Relaxed surfaces of HfPt11B3 (P-6m2)

Miller indices refer to the conventional cell with roughly a = 5.7 Å, c = 7.5 Å. A slab's termination, or an adsorbate's site, needn't be the most stable one. Unless it was free, the lattice is the bulk crystal's, which may come from another functional.

A (0001) slab (12 B, 4 Hf and 44 Pt atoms), relaxed in r2SCAN with the first 38 atoms held:
60
Lattice="5.6785 0 0 0 9.8354 0 0 0 30.1615" pbc="T T F"
Hf 0 0 11.29
Pt 1.409 2.465 11.29
Pt 4.27 2.465 11.29
Pt 0 4.905 11.29
Hf 2.839 4.918 11.29
Pt 1.431 7.383 11.29
Pt 4.248 7.383 11.29
Pt 2.839 9.823 11.29
Pt 2.839 1.639 13.626
Pt 0 6.557 13.626
Pt 0 1.661 13.666
Pt 1.401 4.087 13.666
Pt 4.278 4.087 13.666
Pt 2.839 6.579 13.666
Pt 1.438 9.005 13.666
Pt 4.24 9.005 13.666
B 2.839 0.048 15.081
B 1.461 2.435 15.081
B 4.217 2.435 15.081
B 0 4.966 15.081
B 1.378 7.352 15.081
B 4.301 7.352 15.081
Pt 2.839 1.639 16.535
Pt 0 1.661 16.496
Pt 1.401 4.087 16.496
Pt 4.278 4.087 16.496
Pt 0 6.557 16.535
Pt 2.839 6.579 16.496
Pt 1.438 9.005 16.496
Pt 4.24 9.005 16.496
Hf 0 0 18.871
Pt 1.409 2.465 18.871
Pt 4.27 2.465 18.871
Pt 0 4.905 18.871
Hf 2.839 4.918 18.871
Pt 1.431 7.383 18.871
Pt 4.248 7.383 18.871
Pt 2.839 9.823 18.871
Pt 4.118 4.473 8.203
B 4.385 7.566 8.277
Pt 4.032 9.415 8.842
Pt 0.224 1.648 8.914
Pt 3.185 2.128 8.864
Pt 2.699 6.65 8.909
Pt 0.956 8.824 8.855
Pt 1.527 4.185 8.998
Pt 0.026 6.371 9.036
B 2.075 0.549 9.328
B 5.205 3.57 9.643
B 2.365 8.488 20.518
B 4.914 5.467 20.833
Pt 2.865 1.454 21.126
Pt 3.063 6.565 21.247
Pt 4.366 9.103 21.163
Pt 5.539 1.732 21.253
Pt 3.795 3.906 21.307
Pt 1.193 4.497 21.32
Pt 0.346 7.046 21.297
B 1.546 2.648 21.885
Pt 1.278 9.39 21.959

A (0001) slab (12 B, 4 Hf and 44 Pt atoms), relaxed in r2SCAN with the first 33 atoms held:
60
Lattice="5.6785 0 0 0 9.8354 0 0 0 30.1615" pbc="T T F"
Pt 4.118 4.473 6.953
B 4.385 7.566 7.027
Pt 3.185 2.128 7.614
Pt 0.956 8.824 7.605
Pt 4.032 9.415 7.592
Pt 0.224 1.648 7.664
Pt 1.527 4.185 7.748
Pt 2.699 6.65 7.659
Pt 0.026 6.371 7.786
B 2.075 0.549 8.078
B 5.205 3.57 8.393
Hf 0 0 10.04
Pt 1.409 2.465 10.04
Pt 4.27 2.465 10.04
Pt 0 4.905 10.04
Hf 2.839 4.918 10.04
Pt 1.431 7.383 10.04
Pt 4.248 7.383 10.04
Pt 2.839 9.823 10.04
Pt 2.839 1.639 12.376
Pt 0 1.661 12.416
Pt 1.401 4.087 12.416
Pt 4.278 4.087 12.416
Pt 0 6.557 12.376
Pt 2.839 6.579 12.416
Pt 1.438 9.005 12.416
Pt 4.24 9.005 12.416
B 2.839 0.048 13.831
B 1.461 2.435 13.831
B 4.217 2.435 13.831
B 0 4.966 13.831
B 1.378 7.352 13.831
B 4.301 7.352 13.831
Pt 5.674 1.631 15.209
Pt 4.251 4.097 15.24
Pt 1.42 9.015 15.244
Pt 4.272 9.014 15.235
Pt 2.832 1.655 15.296
Pt 1.378 4.087 15.261
Pt 2.835 6.575 15.25
Pt 5.677 6.565 15.295
Pt 4.363 2.273 17.559
Pt 1.424 2.371 17.577
Pt 5.543 4.786 17.624
Pt 1.436 7.326 17.597
Pt 4.288 7.333 17.602
Pt 2.861 9.729 17.637
Hf 2.727 4.876 17.722
Hf 0.059 9.824 18.382
B 4.733 5.968 19.326
B 2.895 9.014 19.547
Pt 2.966 1.75 19.775
Pt 1.123 5.032 20.013
Pt 0.098 7.581 20.029
Pt 3.894 4.229 20.061
Pt 2.956 7.027 20.057
Pt 0.084 2.179 20.196
B 1.879 3.247 20.383
Pt 4.406 9.661 20.825
Pt 1.468 9.677 20.852

A (0001) slab with C added as an adsorbate (24 B, 1 C, 8 Hf and 88 Pt atoms), relaxed in r2SCAN with the first 66 atoms held:
121
Lattice="5.6785 9.8354 0 -5.6785 9.8354 0 0 0 30.1615" pbc="T T F"
Pt -1.561 4.473 6.953
B -1.293 7.566 7.027
Pt -1.561 14.308 6.953
B -1.293 17.402 7.027
Pt -4.722 8.824 7.605
Pt 0.956 8.824 7.605
Pt -1.646 9.415 7.592
Pt 4.032 9.415 7.592
Pt -2.493 11.963 7.614
Pt 3.185 11.963 7.614
Pt 0.224 1.648 7.664
Pt 1.527 4.185 7.748
Pt -2.979 6.65 7.659
Pt 2.699 6.65 7.659
Pt 0.224 11.483 7.664
Pt 1.527 14.021 7.748
Pt 0.026 6.371 7.786
Pt 0.026 16.207 7.786
B -3.603 10.385 8.078
B 2.075 10.385 8.078
B -0.474 3.57 8.393
B -0.474 13.406 8.393
Hf 0 0 10.04
Pt -1.409 2.465 10.04
Pt 1.409 2.465 10.04
Hf -2.839 4.918 10.04
Pt 0 4.905 10.04
Hf 2.839 4.918 10.04
Pt -4.248 7.383 10.04
Pt -1.431 7.383 10.04
Pt 1.431 7.383 10.04
Pt 4.248 7.383 10.04
Pt -2.839 9.823 10.04
Hf 0 9.835 10.04
Pt 2.839 9.823 10.04
Pt -1.409 12.301 10.04
Pt 1.409 12.301 10.04
Pt 0 14.74 10.04
Pt 0 1.661 12.416
Pt -1.401 4.087 12.416
Pt 1.401 4.087 12.416
Pt -2.839 6.579 12.416
Pt 0 6.557 12.376
Pt 2.839 6.579 12.416
Pt -4.24 9.005 12.416
Pt -1.438 9.005 12.416
Pt 1.438 9.005 12.416
Pt 4.24 9.005 12.416
Pt -2.839 11.475 12.376
Pt 0 11.496 12.416
Pt 2.839 11.475 12.376
Pt -1.401 13.923 12.416
Pt 1.401 13.923 12.416
Pt 0 16.392 12.376
B 0 4.966 13.831
B -1.378 7.352 13.831
B 1.378 7.352 13.831
B -2.839 9.884 13.831
B 2.839 9.884 13.831
B -4.217 12.27 13.831
B -1.461 12.27 13.831
B 1.461 12.27 13.831
B 4.217 12.27 13.831
B 0 14.801 13.831
B -1.378 17.188 13.831
B 1.378 17.188 13.831
Pt -0.007 1.665 15.241
Pt -1.414 4.087 15.232
Pt 1.417 4.09 15.243
Pt -2.848 6.576 15.237
Pt 2.848 6.555 15.243
Pt -1.425 9.02 15.235
Pt 1.419 9.023 15.243
Pt 4.243 9.013 15.229
Pt -1.421 13.921 15.233
Pt 1.403 13.926 15.239
Pt 0.01 6.56 15.281
Pt -4.25 9.022 15.254
Pt -2.847 11.489 15.307
Pt -0.012 11.496 15.262
Pt 2.818 11.477 15.293
Pt -0.001 16.394 15.287
Pt 0.048 4.88 17.606
Pt 4.196 7.342 17.574
Pt -4.133 7.403 17.59
Pt -1.391 7.423 17.62
Pt 2.808 9.803 17.559
Pt -4.211 12.304 17.615
Pt 1.363 12.289 17.592
Pt 4.24 12.323 17.568
Pt -0.081 14.717 17.578
Hf 0.021 0.036 17.653
Pt 1.412 7.349 17.654
Pt -2.734 9.816 17.672
Pt -1.437 12.302 17.664
Hf 2.816 14.747 17.67
Hf 0.044 9.895 18.074
Hf -2.869 14.654 18.295
B -0.027 6.499 18.919
B -0.595 16.002 19.199
B 3.666 8.787 19.288
B -2.49 9.846 19.705
Pt -0.085 3.26 19.839
Pt 4.232 10.721 19.842
Pt 0.018 18.01 19.811
Pt 2.877 13.118 19.872
Pt 1.412 15.601 19.904
Pt 1.852 9.353 20.143
Pt -4.42 10.537 20.147
Pt -1.507 5.615 20.195
Pt 3.298 6.892 20.25
Pt 0.588 11.644 20.22
B 0.959 13.638 20.315
Pt -2.084 11.847 20.396
Pt -0.999 14.351 20.46
B -3.98 12.521 20.595
Pt -3.105 8.089 20.727
Pt 1.983 4.686 20.833
Pt 0.66 7.042 20.8
Pt -0.77 9.45 20.799
C -1.288 7.462 21.041

A (0001) slab with C added as an adsorbate (24 B, 1 C, 8 Hf and 88 Pt atoms), relaxed in r2SCAN with the first 66 atoms held:
121
Lattice="5.6785 9.8354 0 -5.6785 9.8354 0 0 0 30.1615" pbc="T T F"
Pt -1.561 4.473 6.953
B -1.293 7.566 7.027
Pt -1.561 14.308 6.953
B -1.293 17.402 7.027
Pt -4.722 8.824 7.605
Pt 0.956 8.824 7.605
Pt -1.646 9.415 7.592
Pt 4.032 9.415 7.592
Pt -2.493 11.963 7.614
Pt 3.185 11.963 7.614
Pt 0.224 1.648 7.664
Pt 1.527 4.185 7.748
Pt -2.979 6.65 7.659
Pt 2.699 6.65 7.659
Pt 0.224 11.483 7.664
Pt 1.527 14.021 7.748
Pt 0.026 6.371 7.786
Pt 0.026 16.207 7.786
B -3.603 10.385 8.078
B 2.075 10.385 8.078
B -0.474 3.57 8.393
B -0.474 13.406 8.393
Hf 0 0 10.04
Pt -1.409 2.465 10.04
Pt 1.409 2.465 10.04
Hf -2.839 4.918 10.04
Pt 0 4.905 10.04
Hf 2.839 4.918 10.04
Pt -4.248 7.383 10.04
Pt -1.431 7.383 10.04
Pt 1.431 7.383 10.04
Pt 4.248 7.383 10.04
Pt -2.839 9.823 10.04
Hf 0 9.835 10.04
Pt 2.839 9.823 10.04
Pt -1.409 12.301 10.04
Pt 1.409 12.301 10.04
Pt 0 14.74 10.04
Pt 0 1.661 12.416
Pt -1.401 4.087 12.416
Pt 1.401 4.087 12.416
Pt -2.839 6.579 12.416
Pt 0 6.557 12.376
Pt 2.839 6.579 12.416
Pt -4.24 9.005 12.416
Pt -1.438 9.005 12.416
Pt 1.438 9.005 12.416
Pt 4.24 9.005 12.416
Pt -2.839 11.475 12.376
Pt 0 11.496 12.416
Pt 2.839 11.475 12.376
Pt -1.401 13.923 12.416
Pt 1.401 13.923 12.416
Pt 0 16.392 12.376
B 0 4.966 13.831
B -1.378 7.352 13.831
B 1.378 7.352 13.831
B -2.839 9.884 13.831
B 2.839 9.884 13.831
B -4.217 12.27 13.831
B -1.461 12.27 13.831
B 1.461 12.27 13.831
B 4.217 12.27 13.831
B 0 14.801 13.831
B -1.378 17.188 13.831
B 1.378 17.188 13.831
Pt -0.002 1.644 15.235
Pt -1.426 4.109 15.242
Pt 1.394 4.089 15.237
Pt 2.835 6.57 15.247
Pt -4.26 9.009 15.228
Pt 1.424 9.015 15.234
Pt 4.279 9.016 15.205
Pt -1.412 13.912 15.235
Pt -2.829 6.567 15.267
Pt 0 6.574 15.288
Pt -1.424 9.019 15.269
Pt -2.84 11.467 15.296
Pt -0.004 11.481 15.263
Pt 2.827 11.505 15.285
Pt 1.38 13.924 15.276
Pt 0.005 16.381 15.289
Pt 2.913 9.8 17.538
Pt 1.345 2.394 17.643
Pt -0.064 4.863 17.562
Pt 1.437 7.39 17.581
Pt 4.249 7.425 17.625
Pt -4.267 7.523 17.607
Pt 4.284 12.157 17.594
Pt 1.39 12.288 17.623
Pt -1.443 12.376 17.575
Hf -2.832 14.75 17.631
Pt -1.491 7.413 17.653
Pt -2.91 9.893 17.677
Hf 2.824 14.694 17.718
Pt 0.02 14.817 17.692
Hf 0.051 9.832 17.844
Hf 5.649 9.871 18.534
B 0.04 16.652 19.031
B 0.682 3.745 19.177
B 2.869 9.272 19.439
B -2.992 10.503 19.646
B -1.929 7.316 19.699
Pt 1.414 5.652 19.798
Pt 0.069 8.03 19.934
Pt 2.909 12.588 19.926
Pt -1.414 5.28 19.999
Pt -1.01 11.112 20.01
Pt -3.127 12.789 20.108
Pt -1.583 15.53 20.093
Pt 0.402 13.446 20.163
Pt 1.859 16.299 20.242
Pt 1.421 10.376 20.362
C -1.47 13.657 20.549
B 2.331 14.364 20.544
Pt -0.208 2.888 20.719
Pt -0.225 17.874 20.675
Pt 2.689 7.884 20.809
Pt -2.366 8.911 20.836
Pt 4.109 10.337 20.775
Pt -4.595 10.383 20.908

A (0001) slab (24 B, 8 Hf and 88 Pt atoms), relaxed in r2SCAN with the first 66 atoms held:
120
Lattice="5.6785 9.8354 0 -5.6785 9.8354 0 0 0 30.1615" pbc="T T F"
Pt -1.561 4.473 6.953
B -1.293 7.566 7.027
Pt -1.561 14.308 6.953
B -1.293 17.402 7.027
Pt -4.722 8.824 7.605
Pt 0.956 8.824 7.605
Pt -1.646 9.415 7.592
Pt 4.032 9.415 7.592
Pt -2.493 11.963 7.614
Pt 3.185 11.963 7.614
Pt 0.224 1.648 7.664
Pt 1.527 4.185 7.748
Pt -2.979 6.65 7.659
Pt 2.699 6.65 7.659
Pt 0.224 11.483 7.664
Pt 1.527 14.021 7.748
Pt 0.026 6.371 7.786
Pt 0.026 16.207 7.786
B -3.603 10.385 8.078
B 2.075 10.385 8.078
B -0.474 3.57 8.393
B -0.474 13.406 8.393
Hf 0 0 10.04
Pt -1.409 2.465 10.04
Pt 1.409 2.465 10.04
Hf -2.839 4.918 10.04
Pt 0 4.905 10.04
Hf 2.839 4.918 10.04
Pt -4.248 7.383 10.04
Pt -1.431 7.383 10.04
Pt 1.431 7.383 10.04
Pt 4.248 7.383 10.04
Pt -2.839 9.823 10.04
Hf 0 9.835 10.04
Pt 2.839 9.823 10.04
Pt -1.409 12.301 10.04
Pt 1.409 12.301 10.04
Pt 0 14.74 10.04
Pt 0 1.661 12.416
Pt -1.401 4.087 12.416
Pt 1.401 4.087 12.416
Pt -2.839 6.579 12.416
Pt 0 6.557 12.376
Pt 2.839 6.579 12.416
Pt -4.24 9.005 12.416
Pt -1.438 9.005 12.416
Pt 1.438 9.005 12.416
Pt 4.24 9.005 12.416
Pt -2.839 11.475 12.376
Pt 0 11.496 12.416
Pt 2.839 11.475 12.376
Pt -1.401 13.923 12.416
Pt 1.401 13.923 12.416
Pt 0 16.392 12.376
B 0 4.966 13.831
B -1.378 7.352 13.831
B 1.378 7.352 13.831
B -2.839 9.884 13.831
B 2.839 9.884 13.831
B -4.217 12.27 13.831
B -1.461 12.27 13.831
B 1.461 12.27 13.831
B 4.217 12.27 13.831
B 0 14.801 13.831
B -1.378 17.188 13.831
B 1.378 17.188 13.831
Pt -0.009 1.663 15.239
Pt -1.414 4.086 15.233
Pt 1.418 4.087 15.236
Pt -2.847 6.57 15.236
Pt 2.846 6.555 15.227
Pt -4.257 9.021 15.248
Pt -1.435 9.019 15.243
Pt 1.416 9.031 15.234
Pt 4.237 9.008 15.233
Pt -1.416 13.92 15.231
Pt 0.006 6.562 15.283
Pt -2.846 11.477 15.309
Pt -0.004 11.493 15.258
Pt 2.816 11.479 15.3
Pt 1.401 13.924 15.252
Pt -0.004 16.387 15.288
Pt -4.199 7.367 17.546
Hf 0.006 0.041 17.628
Pt -1.442 2.507 17.569
Pt 0.088 4.902 17.608
Pt 4.186 7.317 17.595
Pt -1.391 7.425 17.611
Pt 1.422 7.358 17.623
Pt 2.811 9.789 17.572
Pt -4.216 12.335 17.617
Pt -1.427 12.323 17.643
Pt 1.355 12.278 17.622
Pt -0.103 14.722 17.612
Pt -2.742 9.86 17.657
Hf 2.836 14.746 17.688
Hf 0.043 9.885 18.131
Hf -2.861 14.63 18.398
B -0.021 6.548 18.941
B 3.701 8.779 19.3
B -0.61 16.001 19.267
B -2.368 9.999 19.738
Pt 4.237 10.74 19.844
Pt 0.023 18.054 19.831
Pt -0.116 3.268 19.854
Pt -2.859 7.998 19.906
Pt 2.847 13.106 19.899
Pt 1.407 15.572 19.917
Pt -4.371 10.56 20.021
Pt -1.509 5.599 20.095
Pt 1.892 9.36 20.19
Pt 3.316 6.91 20.31
Pt 0.593 11.645 20.309
Pt -2.092 11.975 20.355
B 0.941 13.631 20.433
B -4.015 12.55 20.593
Pt -0.987 14.405 20.601
Pt 0.646 7.069 20.739
Pt -0.701 9.389 20.741
Pt 1.952 4.709 20.894

A (0001) slab with O added as an adsorbate (24 B, 8 Hf, 1 O and 88 Pt atoms), relaxed in r2SCAN with the first 66 atoms held:
121
Lattice="5.6785 9.8354 0 -5.6785 9.8354 0 0 0 30.1615" pbc="T T F"
Pt -1.561 4.473 6.953
B -1.293 7.566 7.027
Pt -1.561 14.308 6.953
B -1.293 17.402 7.027
Pt -4.722 8.824 7.605
Pt 0.956 8.824 7.605
Pt -1.646 9.415 7.592
Pt 4.032 9.415 7.592
Pt -2.493 11.963 7.614
Pt 3.185 11.963 7.614
Pt 0.224 1.648 7.664
Pt 1.527 4.185 7.748
Pt -2.979 6.65 7.659
Pt 2.699 6.65 7.659
Pt 0.224 11.483 7.664
Pt 1.527 14.021 7.748
Pt 0.026 6.371 7.786
Pt 0.026 16.207 7.786
B -3.603 10.385 8.078
B 2.075 10.385 8.078
B -0.474 3.57 8.393
B -0.474 13.406 8.393
Hf 0 0 10.04
Pt -1.409 2.465 10.04
Pt 1.409 2.465 10.04
Hf -2.839 4.918 10.04
Pt 0 4.905 10.04
Hf 2.839 4.918 10.04
Pt -4.248 7.383 10.04
Pt -1.431 7.383 10.04
Pt 1.431 7.383 10.04
Pt 4.248 7.383 10.04
Pt -2.839 9.823 10.04
Hf 0 9.835 10.04
Pt 2.839 9.823 10.04
Pt -1.409 12.301 10.04
Pt 1.409 12.301 10.04
Pt 0 14.74 10.04
Pt 0 1.661 12.416
Pt -1.401 4.087 12.416
Pt 1.401 4.087 12.416
Pt -2.839 6.579 12.416
Pt 0 6.557 12.376
Pt 2.839 6.579 12.416
Pt -4.24 9.005 12.416
Pt -1.438 9.005 12.416
Pt 1.438 9.005 12.416
Pt 4.24 9.005 12.416
Pt -2.839 11.475 12.376
Pt 0 11.496 12.416
Pt 2.839 11.475 12.376
Pt -1.401 13.923 12.416
Pt 1.401 13.923 12.416
Pt 0 16.392 12.376
B 0 4.966 13.831
B -1.378 7.352 13.831
B 1.378 7.352 13.831
B -2.839 9.884 13.831
B 2.839 9.884 13.831
B -4.217 12.27 13.831
B -1.461 12.27 13.831
B 1.461 12.27 13.831
B 4.217 12.27 13.831
B 0 14.801 13.831
B -1.378 17.188 13.831
B 1.378 17.188 13.831
Pt -0.001 1.637 15.25
Pt -1.398 4.072 15.239
Pt 2.846 6.578 15.242
Pt -1.416 9.024 15.244
Pt 1.445 9.012 15.238
Pt 4.257 9.012 15.242
Pt -0.002 11.498 15.246
Pt -1.405 13.923 15.245
Pt 1.413 13.922 15.243
Pt 1.413 4.099 15.254
Pt -2.843 6.576 15.254
Pt -0.009 6.554 15.272
Pt -4.226 9.014 15.255
Pt -2.848 11.486 15.3
Pt 2.835 11.484 15.287
Pt 0.012 16.387 15.277
Pt -0.065 4.92 17.628
Pt -4.26 7.436 17.614
Pt -1.384 7.379 17.595
Pt 1.439 7.355 17.604
Pt 2.848 9.873 17.598
Pt -1.421 12.275 17.598
Pt 1.392 12.33 17.617
Pt 4.228 12.28 17.594
Pt -0.074 14.763 17.616
Pt -1.381 17.227 17.584
Pt 1.377 2.477 17.664
Pt -2.834 9.858 17.661
Hf 2.782 14.722 17.693
Hf 2.823 4.892 17.756
Hf 0.033 9.857 17.764
Hf 0.006 0.033 17.962
B 2.885 8.194 18.958
B -3.306 8.545 19.247
B -0.835 6.1 19.253
B -0.644 15.135 19.706
B -3.909 12.23 19.808
Pt -2.856 6.589 19.949
Pt 0.097 11.418 19.932
Pt 1.261 14.089 19.94
Pt -1.539 4.166 19.988
Pt 1.255 4.335 19.983
Pt -1.169 8.776 19.981
Pt 2.74 11.615 20.024
Pt 0.102 16.924 20.026
Pt -0.18 1.809 20.06
Pt 3.042 6.425 20.114
Pt -1.818 13.58 20.065
Pt 1.491 9.121 20.166
Pt 4.212 9.301 20.225
Pt -2.445 11.014 20.215
Pt -4.488 9.453 20.613
Pt 0.324 6.72 20.729
B 2.722 13.232 21.469
O 2.494 13.319 22.68

A (0001) slab with O added as an adsorbate (24 B, 8 Hf, 1 O and 88 Pt atoms), relaxed in r2SCAN with the first 66 atoms held:
121
Lattice="5.6785 9.8354 0 -5.6785 9.8354 0 0 0 30.1615" pbc="T T F"
Pt -1.561 4.473 6.953
B -1.293 7.566 7.027
Pt -1.561 14.308 6.953
B -1.293 17.402 7.027
Pt -4.722 8.824 7.605
Pt 0.956 8.824 7.605
Pt -1.646 9.415 7.592
Pt 4.032 9.415 7.592
Pt -2.493 11.963 7.614
Pt 3.185 11.963 7.614
Pt 0.224 1.648 7.664
Pt 1.527 4.185 7.748
Pt -2.979 6.65 7.659
Pt 2.699 6.65 7.659
Pt 0.224 11.483 7.664
Pt 1.527 14.021 7.748
Pt 0.026 6.371 7.786
Pt 0.026 16.207 7.786
B -3.603 10.385 8.078
B 2.075 10.385 8.078
B -0.474 3.57 8.393
B -0.474 13.406 8.393
Hf 0 0 10.04
Pt -1.409 2.465 10.04
Pt 1.409 2.465 10.04
Hf -2.839 4.918 10.04
Pt 0 4.905 10.04
Hf 2.839 4.918 10.04
Pt -4.248 7.383 10.04
Pt -1.431 7.383 10.04
Pt 1.431 7.383 10.04
Pt 4.248 7.383 10.04
Pt -2.839 9.823 10.04
Hf 0 9.835 10.04
Pt 2.839 9.823 10.04
Pt -1.409 12.301 10.04
Pt 1.409 12.301 10.04
Pt 0 14.74 10.04
Pt 0 1.661 12.416
Pt -1.401 4.087 12.416
Pt 1.401 4.087 12.416
Pt -2.839 6.579 12.416
Pt 0 6.557 12.376
Pt 2.839 6.579 12.416
Pt -4.24 9.005 12.416
Pt -1.438 9.005 12.416
Pt 1.438 9.005 12.416
Pt 4.24 9.005 12.416
Pt -2.839 11.475 12.376
Pt 0 11.496 12.416
Pt 2.839 11.475 12.376
Pt -1.401 13.923 12.416
Pt 1.401 13.923 12.416
Pt 0 16.392 12.376
B 0 4.966 13.831
B -1.378 7.352 13.831
B 1.378 7.352 13.831
B -2.839 9.884 13.831
B 2.839 9.884 13.831
B -4.217 12.27 13.831
B -1.461 12.27 13.831
B 1.461 12.27 13.831
B 4.217 12.27 13.831
B 0 14.801 13.831
B -1.378 17.188 13.831
B 1.378 17.188 13.831
Pt -0.003 1.668 15.249
Pt -1.408 4.089 15.249
Pt 1.407 4.088 15.248
Pt -2.834 6.577 15.241
Pt -4.232 9.011 15.236
Pt -1.415 9.013 15.237
Pt 1.451 9.017 15.248
Pt 4.265 9.027 15.241
Pt -1.413 13.917 15.236
Pt 0.01 6.548 15.279
Pt 2.833 6.579 15.253
Pt -2.845 11.489 15.287
Pt 0.002 11.482 15.252
Pt 2.831 11.492 15.301
Pt 1.401 13.921 15.252
Pt -0.011 16.387 15.271
Pt 1.374 2.5 17.621
Pt -0.086 4.924 17.63
Pt -4.246 7.356 17.601
Pt -1.388 7.394 17.582
Pt 1.408 7.421 17.612
Pt 2.836 9.84 17.624
Pt -2.831 9.878 17.587
Pt -1.438 12.283 17.601
Pt 4.253 12.264 17.611
Pt -0.043 14.742 17.615
Pt -1.392 17.202 17.593
Hf 2.768 4.882 17.721
Pt 1.384 12.307 17.661
Hf -5.639 9.856 17.754
Hf 2.802 14.719 17.751
Hf 0.008 9.885 17.979
B -2.796 8.216 18.945
B 2.348 8.562 19.231
B -0.873 15.913 19.219
B -0.682 5.347 19.712
Pt 0.05 1.6 19.971
Pt 1.219 4.311 19.984
Pt 2.793 6.622 19.978
Pt 0.072 7.129 20.031
Pt 4.46 8.827 19.952
Pt -2.941 11.661 19.964
Pt -1.593 14.059 19.998
Pt 1.211 14.195 20.022
Pt -1.856 3.793 20.058
Pt -2.694 6.456 20.106
Pt 3.171 11.076 20.081
Pt -0.21 11.705 20.083
Pt -4.229 9.081 20.154
Pt -1.498 9.342 20.219
B 1.704 12.309 20.354
Pt 1.158 9.494 20.585
Pt 0.217 16.556 20.731
B -4.046 12.388 21.478
O 1.22 2.901 22.589

A (0001) slab with O added as an adsorbate (24 B, 8 Hf, 1 O and 88 Pt atoms), relaxed in r2SCAN with the first 66 atoms held:
121
Lattice="5.6785 9.8354 0 -5.6785 9.8354 0 0 0 30.1615" pbc="T T F"
Pt -1.561 4.473 6.953
B -1.293 7.566 7.027
Pt -1.561 14.308 6.953
B -1.293 17.402 7.027
Pt -4.722 8.824 7.605
Pt 0.956 8.824 7.605
Pt -1.646 9.415 7.592
Pt 4.032 9.415 7.592
Pt -2.493 11.963 7.614
Pt 3.185 11.963 7.614
Pt 0.224 1.648 7.664
Pt 1.527 4.185 7.748
Pt -2.979 6.65 7.659
Pt 2.699 6.65 7.659
Pt 0.224 11.483 7.664
Pt 1.527 14.021 7.748
Pt 0.026 6.371 7.786
Pt 0.026 16.207 7.786
B -3.603 10.385 8.078
B 2.075 10.385 8.078
B -0.474 3.57 8.393
B -0.474 13.406 8.393
Hf 0 0 10.04
Pt -1.409 2.465 10.04
Pt 1.409 2.465 10.04
Hf -2.839 4.918 10.04
Pt 0 4.905 10.04
Hf 2.839 4.918 10.04
Pt -4.248 7.383 10.04
Pt -1.431 7.383 10.04
Pt 1.431 7.383 10.04
Pt 4.248 7.383 10.04
Pt -2.839 9.823 10.04
Hf 0 9.835 10.04
Pt 2.839 9.823 10.04
Pt -1.409 12.301 10.04
Pt 1.409 12.301 10.04
Pt 0 14.74 10.04
Pt 0 1.661 12.416
Pt -1.401 4.087 12.416
Pt 1.401 4.087 12.416
Pt -2.839 6.579 12.416
Pt 0 6.557 12.376
Pt 2.839 6.579 12.416
Pt -4.24 9.005 12.416
Pt -1.438 9.005 12.416
Pt 1.438 9.005 12.416
Pt 4.24 9.005 12.416
Pt -2.839 11.475 12.376
Pt 0 11.496 12.416
Pt 2.839 11.475 12.376
Pt -1.401 13.923 12.416
Pt 1.401 13.923 12.416
Pt 0 16.392 12.376
B 0 4.966 13.831
B -1.378 7.352 13.831
B 1.378 7.352 13.831
B -2.839 9.884 13.831
B 2.839 9.884 13.831
B -4.217 12.27 13.831
B -1.461 12.27 13.831
B 1.461 12.27 13.831
B 4.217 12.27 13.831
B 0 14.801 13.831
B -1.378 17.188 13.831
B 1.378 17.188 13.831
Pt -0.003 1.66 15.249
Pt -1.409 4.085 15.248
Pt 1.405 4.085 15.243
Pt -2.835 6.581 15.246
Pt 2.836 6.575 15.248
Pt -4.234 9.015 15.244
Pt -1.419 9.012 15.241
Pt 4.267 9.026 15.245
Pt -0.004 11.469 15.25
Pt -1.402 13.912 15.232
Pt 1.413 13.929 15.244
Pt 0.009 6.544 15.276
Pt 1.453 9.014 15.25
Pt -2.846 11.484 15.286
Pt 2.831 11.484 15.302
Pt -0.005 16.391 15.274
Pt 1.378 2.465 17.611
Pt -0.081 4.908 17.627
Pt -4.247 7.382 17.627
Pt -1.397 7.376 17.579
Pt 1.397 7.412 17.605
Pt 2.816 9.834 17.649
Pt -2.844 9.875 17.604
Pt 4.258 12.239 17.617
Pt -1.448 12.295 17.588
Pt -0.038 14.754 17.598
Pt -1.406 17.208 17.586
Hf 2.775 4.871 17.699
Pt 1.376 12.302 17.652
Hf -5.667 9.846 17.814
Hf 2.812 14.739 17.75
Hf -0.014 9.862 17.987
B -2.744 8.224 18.972
B 2.299 8.514 19.237
B -0.9 15.902 19.189
B -0.534 5.328 19.753
B 1.752 12.235 19.807
Pt 1.29 4.22 19.929
Pt 0.132 1.614 20.023
Pt -1.784 3.82 20.038
Pt 2.744 6.55 19.959
Pt 0.03 7.183 20.028
Pt 4.403 8.743 19.994
Pt -2.898 11.703 19.975
Pt -1.55 14.043 20.002
Pt 1.268 14.17 19.987
Pt -2.703 6.449 20.118
Pt 3.272 11.067 20.137
Pt -0.199 11.683 20.058
Pt -4.275 8.985 20.19
Pt -1.503 9.363 20.262
Pt 1.203 9.519 20.606
Pt 0.17 16.473 20.736
B -4.083 10.802 21.52
O -4.03 10.721 22.755
